Relaxed surfaces of GeCu8 (Cmcm)

Miller indices refer to the conventional cell with roughly a = 7.6 Å, b = 13.2 Å, c = 4.2 Å. A slab's termination, or an adsorbate's site, needn't be the most stable one. Unless it was free, the lattice is the bulk crystal's, which may come from another functional.

A (010) slab (32 Cu and 4 Ge atoms), relaxed in r2SCAN+rVV10 with the first 12 atoms held:
36
Lattice="4.1608 0 0 0 7.6299 0 0 0 25.8875" pbc="T T F"
Ge 3.121 0 11.446
Cu 3.121 2.546 11.445
Cu 3.121 5.083 11.445
Cu 1.04 1.268 12.202
Ge 1.04 3.815 12.2
Cu 1.04 6.361 12.202
Cu 3.121 1.267 13.686
Cu 3.121 3.815 13.692
Cu 3.121 6.363 13.686
Cu 1.04 0 14.412
Cu 1.04 2.531 14.413
Cu 1.04 5.099 14.413
Cu 3.121 0 7.185
Cu 3.121 2.542 7.182
Cu 3.121 5.088 7.182
Cu 1.04 1.273 7.747
Cu 1.04 3.815 7.732
Cu 1.04 6.357 7.747
Cu 3.121 1.282 9.262
Cu 3.121 3.815 9.252
Cu 3.121 6.348 9.262
Cu 1.04 0 9.945
Cu 1.04 2.549 9.946
Cu 1.04 5.081 9.946
Cu 3.121 0 15.875
Cu 3.121 2.556 15.888
Cu 3.121 5.074 15.888
Cu 1.04 1.266 16.537
Cu 1.04 3.815 16.539
Cu 1.04 6.364 16.537
Cu 3.121 1.26 18.106
Cu 3.121 6.37 18.106
Ge 3.121 3.815 18.275
Cu 1.04 2.53 18.69
Cu 1.04 5.1 18.69
Ge 1.04 0 18.755

A (001) slab (48 Cu and 6 Ge atoms), relaxed in r2SCAN+rVV10:
54
Lattice="7.6299 0 0 3.8149 6.6156 0 0 0 24.542" pbc="T T F"
Ge 7.63 2.929 6.897
Cu 1.278 0.719 7.093
Cu 3.815 0.723 7.106
Cu 6.351 0.719 7.093
Cu 2.534 2.927 7.093
Cu 5.096 2.927 7.093
Cu 6.358 5.149 7.089
Cu 8.902 5.149 7.089
Cu 3.815 5.16 7.112
Cu 7.63 1.467 9.141
Ge 3.815 3.669 9.144
Cu 7.63 5.882 9.141
Cu 2.54 1.442 9.155
Cu 5.09 1.442 9.155
Cu 6.38 3.668 9.157
Cu 8.88 3.668 9.157
Cu 5.104 5.896 9.151
Cu 10.156 5.896 9.151
Cu 1.28 0.717 11.23
Cu 3.815 0.714 11.22
Cu 6.35 0.717 11.23
Cu 2.545 2.929 11.226
Cu 5.085 2.929 11.226
Cu 3.815 5.178 11.212
Cu 6.364 5.174 11.229
Cu 8.896 5.174 11.229
Ge 7.63 2.929 11.253
Cu 2.549 1.442 13.313
Cu 5.081 1.442 13.313
Cu 7.63 1.438 13.33
Ge 3.815 3.686 13.289
Cu 6.36 3.687 13.316
Cu 8.9 3.687 13.316
Cu 5.094 5.899 13.312
Cu 7.63 5.902 13.322
Cu 10.165 5.899 13.312
Cu 1.289 0.719 15.392
Cu 3.815 0.733 15.401
Cu 6.341 0.719 15.392
Cu 2.565 2.948 15.385
Cu 5.065 2.948 15.385
Ge 7.63 2.947 15.398
Cu 3.815 5.149 15.401
Cu 6.355 5.173 15.387
Cu 8.905 5.173 15.387
Cu 7.63 1.456 17.43
Cu 6.349 3.689 17.449
Cu 8.91 3.689 17.449
Cu 5.093 5.896 17.449
Cu 7.63 5.892 17.436
Cu 10.166 5.896 17.449
Cu 2.543 1.467 17.453
Cu 5.087 1.467 17.453
Ge 3.815 3.687 17.645

A (111) slab (48 Cu and 6 Ge atoms), relaxed in r2SCAN+rVV10:
54
Lattice="7.6368 0 0 3.8115 7.8102 0 0 0 24.9042" pbc="T T F"
Ge 2.551 0.386 7.141
Cu 5.096 0.396 7.227
Cu 7.651 0.384 7.242
Cu 5.114 6.335 8.272
Cu 7.638 6.345 8.276
Cu 10.176 6.349 8.273
Cu 1.277 2.106 8.476
Cu 3.831 2.103 8.482
Cu 6.369 2.107 8.485
Cu 6.384 4.425 9.32
Cu 3.841 4.468 9.312
Cu 8.891 4.49 9.353
Cu 5.102 0.248 9.654
Cu 2.564 0.255 9.717
Cu 7.635 0.267 9.669
Cu 5.119 2.642 10.583
Ge 2.541 2.685 10.573
Cu 7.623 2.653 10.584
Ge 5.094 6.156 10.771
Cu 7.659 6.175 10.775
Cu 10.165 6.196 10.766
Cu 1.268 0.778 11.792
Cu 3.858 0.771 11.79
Cu 6.35 0.779 11.76
Cu 6.37 4.346 11.988
Cu 3.829 4.358 11.982
Cu 8.889 4.374 11.996
Cu 3.808 6.725 12.923
Cu 6.384 6.709 12.909
Cu 8.904 6.737 12.916
Cu 2.558 2.495 13.113
Cu 5.112 2.494 13.144
Cu 7.604 2.502 13.114
Ge 2.542 4.927 14.133
Cu 5.109 4.887 14.138
Cu 7.614 4.908 14.129
Ge 1.285 0.588 14.331
Cu 3.839 0.62 14.321
Cu 6.343 0.631 14.321
Cu 3.827 3.006 15.235
Cu 6.36 3.025 15.25
Cu 8.898 3.017 15.188
Cu 3.796 6.615 15.592
Cu 6.382 6.593 15.552
Cu 8.89 6.658 15.584
Cu 2.548 1.167 16.428
Cu 5.093 1.166 16.42
Cu 7.631 1.17 16.423
Cu 2.523 4.748 16.633
Cu 5.097 4.734 16.632
Cu 7.635 4.738 16.628
Cu 3.811 2.889 17.662
Cu 6.366 2.877 17.677
Ge 8.911 2.887 17.764
